Relaxed structures from a DFT study of these cases:
- a parallel bilayer of H-MoTe2 in AbA BcB stacking; at +2% biaxial strain, sites lettered from the bottom, anions in capitals
- a parallel bilayer of H-MoTe2 midway between AbA BcB and AbA CaC stacking; at +2% biaxial strain, sites lettered from the bottom, anions in capitals
- a parallel bilayer of H-MoTe2 in AbA AbA stacking; at +2% biaxial strain, sites lettered from the bottom, anions in capitals
- a parallel bilayer of H-MoTe2 sliding from AbA BcB to AbA CaC stacking; at +2% biaxial strain, sites lettered from the bottom, anions in capitals
- a parallel bilayer of H-MoTe2 with its upper layer shifted 1/6 of the cell's long diagonal from AbA AbA stacking; at +2% biaxial strain, sites lettered from the bottom, anions in capitals
- a parallel bilayer of H-MoTe2 with its upper layer shifted 5/12 of the cell's long diagonal from AbA AbA stacking; at +2% biaxial strain, sites lettered from the bottom, anions in capitals

They can include metastable forms, forms that only their symmetry keeps from distorting, and reference structures, such as a clean host or a free molecule. Many lattices were held, and may come from another functional.

A free-standing sheet (2 Mo and 4 Te atoms), relaxed in r2SCAN+rVV10:
6
Lattice="3.1237 -1.8035 0 3.1237 1.8035 0 0 0 25" pbc="T T F"
Te 0 0 6.819
Mo 2.082 0 8.592
Te 0 0 10.366
Te 0 0 14.634
Mo 2.082 0 16.408
Te 0 0 18.181

A free-standing sheet (2 Mo and 4 Te atoms), relaxed in r2SCAN+rVV10 with the layers' lateral shift held:
6
Lattice="3.1237 -1.8035 0 3.1237 1.8035 0 0 0 25" pbc="T T F"
Te 0.004 0 6.97
Mo 2.083 0 8.743
Te 6.243 0 10.517
Te 1.046 0 14.483
Mo 3.123 0 16.257
Te 1.037 0 18.03

A free-standing sheet (2 Mo and 4 Te atoms), relaxed in r2SCAN+rVV10:
6
Lattice="3.1237 -1.8035 0 3.1237 1.8035 0 0 0 25" pbc="T T F"
Te 0 0 7.194
Mo 2.082 0 8.965
Te 0 0 10.74
Te 2.082 0 14.261
Mo 4.165 0 16.034
Te 2.082 0 17.807

A free-standing sheet (2 Mo and 4 Te atoms), relaxed in r2SCAN+rVV10 with the layers' lateral shift held:
6
Lattice="3.1237 -1.8035 0 3.1237 1.8035 0 0 0 25" pbc="T T F"
Te 6.245 0 7.157
Mo 2.082 0 8.929
Te 0.002 0 10.704
Te 2.601 0 14.297
Mo 4.686 0 16.07
Te 2.605 0 17.843

A free-standing sheet (2 Mo and 4 Te atoms), relaxed in r2SCAN+rVV10 with the layers' lateral shift held:
6
Lattice="3.1237 -1.8035 0 3.1237 1.8035 0 0 0 25" pbc="T T F"
Te 0 0 7.122
Mo 2.083 0 8.894
Te 0 0 10.668
Te 3.124 0 14.332
Mo 5.206 0 16.106
Te 3.123 0 17.878

A free-standing sheet (1 Mo and 2 Te atoms), relaxed in r2SCAN+rVV10:
3
Lattice="3.1018 -1.8035 0 3.1018 1.8035 0 0 0 18" pbc="T T F"
Te 6.203 0 7.223
Mo 2.07 0 9
Te 6.203 0 10.777

A free-standing sheet (1 Mo and 2 Te atoms), relaxed in r2SCAN+rVV10:
3
Lattice="3.1456 -1.8035 0 3.1456 1.8035 0 0 0 18" pbc="T T F"
Te 0.001 0 7.231
Mo 2.095 0 9
Te 0.001 0 10.769

A free-standing sheet (2 Mo and 4 Te atoms), relaxed in rev-vdW-DF2:
6
Lattice="3.1119 -1.7967 0 3.1119 1.7967 0 0 0 25" pbc="T T F"
Te 0 0 6.833
Mo 2.075 0 8.623
Te 0 0 10.416
Te 0 0 14.584
Mo 2.075 0 16.377
Te 0 0 18.167

A free-standing sheet (2 Mo and 4 Te atoms), relaxed in rev-vdW-DF2 with the layers' lateral shift held:
6
Lattice="3.1119 -1.7967 0 3.1119 1.7967 0 0 0 25" pbc="T T F"
Te 0.005 0 6.985
Mo 2.075 0 8.775
Te 6.219 0 10.567
Te 1.042 0 14.433
Mo 3.112 0 16.225
Te 1.033 0 18.015

A free-standing sheet (2 Mo and 4 Te atoms), relaxed in rev-vdW-DF2:
6
Lattice="3.1119 -1.7967 0 3.1119 1.7967 0 0 0 25" pbc="T T F"
Te 0 0 7.227
Mo 2.075 0 9.015
Te 0 0 10.809
Te 2.075 0 14.193
Mo 4.149 0 15.983
Te 2.075 0 17.774

A free-standing sheet (2 Mo and 4 Te atoms), relaxed in rev-vdW-DF2 with the layers' lateral shift held:
6
Lattice="3.1119 -1.7967 0 3.1119 1.7967 0 0 0 25" pbc="T T F"
Te 6.221 0 7.18
Mo 2.075 0 8.969
Te 0.003 0 10.762
Te 2.591 0 14.238
Mo 4.668 0 16.03
Te 2.595 0 17.82

A free-standing sheet (2 Mo and 4 Te atoms), relaxed in rev-vdW-DF2 with the layers' lateral shift held:
6
Lattice="3.1119 -1.7967 0 3.1119 1.7967 0 0 0 25" pbc="T T F"
Te -0.001 0 7.146
Mo 2.075 0 8.936
Te 0.001 0 10.728
Te 3.112 0 14.272
Mo 5.187 0 16.064
Te 3.111 0 17.854

A free-standing sheet (1 Mo and 2 Te atoms), relaxed in rev-vdW-DF2:
3
Lattice="3.0901 -1.7967 0 3.0901 1.7967 0 0 0 18" pbc="T T F"
Te 6.179 0 7.206
Mo 2.062 0 9
Te 6.179 0 10.794

A free-standing sheet (1 Mo and 2 Te atoms), relaxed in rev-vdW-DF2:
3
Lattice="3.1337 -1.7967 0 3.1337 1.7967 0 0 0 18" pbc="T T F"
Te 0.001 0 7.215
Mo 2.087 0 9
Te 0.001 0 10.785

A free-standing sheet (2 Mo and 4 Te atoms), relaxed in optB86b-vdW:
6
Lattice="3.108 -1.7944 0 3.108 1.7944 0 0 0 25" pbc="T T F"
Te 0 0 6.832
Mo 2.072 0 8.622
Te 0 0 10.415
Te 0 0 14.585
Mo 2.072 0 16.378
Te 0 0 18.168

A free-standing sheet (2 Mo and 4 Te atoms), relaxed in optB86b-vdW with the layers' lateral shift held:
6
Lattice="3.108 -1.7944 0 3.108 1.7944 0 0 0 25" pbc="T T F"
Te 0.005 0 6.982
Mo 2.072 0 8.772
Te 6.211 0 10.565
Te 1.041 0 14.435
Mo 3.108 0 16.228
Te 1.031 0 18.018

A free-standing sheet (2 Mo and 4 Te atoms), relaxed in optB86b-vdW:
6
Lattice="3.108 -1.7944 0 3.108 1.7944 0 0 0 25" pbc="T T F"
Te 0 0 7.223
Mo 2.072 0 9.012
Te 0 0 10.806
Te 2.072 0 14.195
Mo 4.144 0 15.986
Te 2.072 0 17.777

A free-standing sheet (2 Mo and 4 Te atoms), relaxed in optB86b-vdW with the layers' lateral shift held:
6
Lattice="3.108 -1.7944 0 3.108 1.7944 0 0 0 25" pbc="T T F"
Te 6.213 0 7.176
Mo 2.072 0 8.966
Te 0.003 0 10.76
Te 2.588 0 14.241
Mo 4.662 0 16.033
Te 2.592 0 17.824

A free-standing sheet (2 Mo and 4 Te atoms), relaxed in optB86b-vdW with the layers' lateral shift held:
6
Lattice="3.108 -1.7944 0 3.108 1.7944 0 0 0 25" pbc="T T F"
Te -0.001 0 7.143
Mo 2.072 0 8.933
Te 0 0 10.726
Te 3.108 0 14.274
Mo 5.18 0 16.067
Te 3.107 0 17.857

A free-standing sheet (1 Mo and 2 Te atoms), relaxed in optB86b-vdW:
3
Lattice="3.0862 -1.7944 0 3.0862 1.7944 0 0 0 18" pbc="T T F"
Te 6.171 0 7.205
Mo 2.06 0 9
Te 6.171 0 10.795

A free-standing sheet (1 Mo and 2 Te atoms), relaxed in optB86b-vdW:
3
Lattice="3.1297 -1.7944 0 3.1297 1.7944 0 0 0 18" pbc="T T F"
Te 0.001 0 7.214
Mo 2.084 0 9
Te 0.001 0 10.786

A free-standing sheet (2 Mo and 4 Te atoms), relaxed in LDA:
6
Lattice="3.0605 -1.767 0 3.0605 1.767 0 0 0 25" pbc="T T F"
Te 0 0 6.855
Mo 2.04 0 8.629
Te 0 0 10.405
Te 0 0 14.595
Mo 2.04 0 16.371
Te 0 0 18.145

A free-standing sheet (2 Mo and 4 Te atoms), relaxed in LDA with the layers' lateral shift held:
6
Lattice="3.0605 -1.767 0 3.0605 1.767 0 0 0 25" pbc="T T F"
Te 0.004 0 7.029
Mo 2.041 0 8.803
Te 6.117 0 10.58
Te 1.024 0 14.421
Mo 3.06 0 16.197
Te 1.017 0 17.971

A free-standing sheet (2 Mo and 4 Te atoms), relaxed in LDA:
6
Lattice="3.0605 -1.767 0 3.0605 1.767 0 0 0 25" pbc="T T F"
Te 0 0 7.317
Mo 2.04 0 9.09
Te 0 0 10.868
Te 2.04 0 14.133
Mo 4.081 0 15.908
Te 2.04 0 17.683

A free-standing sheet (2 Mo and 4 Te atoms), relaxed in LDA with the layers' lateral shift held:
6
Lattice="3.0605 -1.767 0 3.0605 1.767 0 0 0 25" pbc="T T F"
Te 6.118 0 7.264
Mo 2.04 0 9.037
Te 0.003 0 10.814
Te 2.548 0 14.186
Mo 4.591 0 15.962
Te 2.553 0 17.737

A free-standing sheet (2 Mo and 4 Te atoms), relaxed in LDA with the layers' lateral shift held:
6
Lattice="3.0605 -1.767 0 3.0605 1.767 0 0 0 25" pbc="T T F"
Te 6.12 0 7.222
Mo 2.04 0 8.996
Te 0.001 0 10.772
Te 3.061 0 14.228
Mo 5.101 0 16.004
Te 3.06 0 17.778

A free-standing sheet (1 Mo and 2 Te atoms), relaxed in LDA:
3
Lattice="3.0391 -1.767 0 3.0391 1.767 0 0 0 18" pbc="T T F"
Te 6.077 0 7.221
Mo 2.028 0 9
Te 6.077 0 10.779

A free-standing sheet (1 Mo and 2 Te atoms), relaxed in LDA:
3
Lattice="3.082 -1.767 0 3.082 1.767 0 0 0 18" pbc="T T F"
Te 0.001 0 7.231
Mo 2.052 0 9
Te 0.001 0 10.769

A free-standing sheet (2 Mo and 4 Te atoms), relaxed in r2SCAN+rVV10 with the layers' lateral shift held:
6
Lattice="3.1237 -1.8035 0 3.1237 1.8035 0 0 0 25" pbc="T T F"
Te 3.123 1.798 7.058
Mo 2.083 -0.001 8.831
Te 3.124 -1.798 10.605
Te 3.124 0.445 14.395
Mo 5.206 0.451 16.169
Te 3.123 0.456 17.942
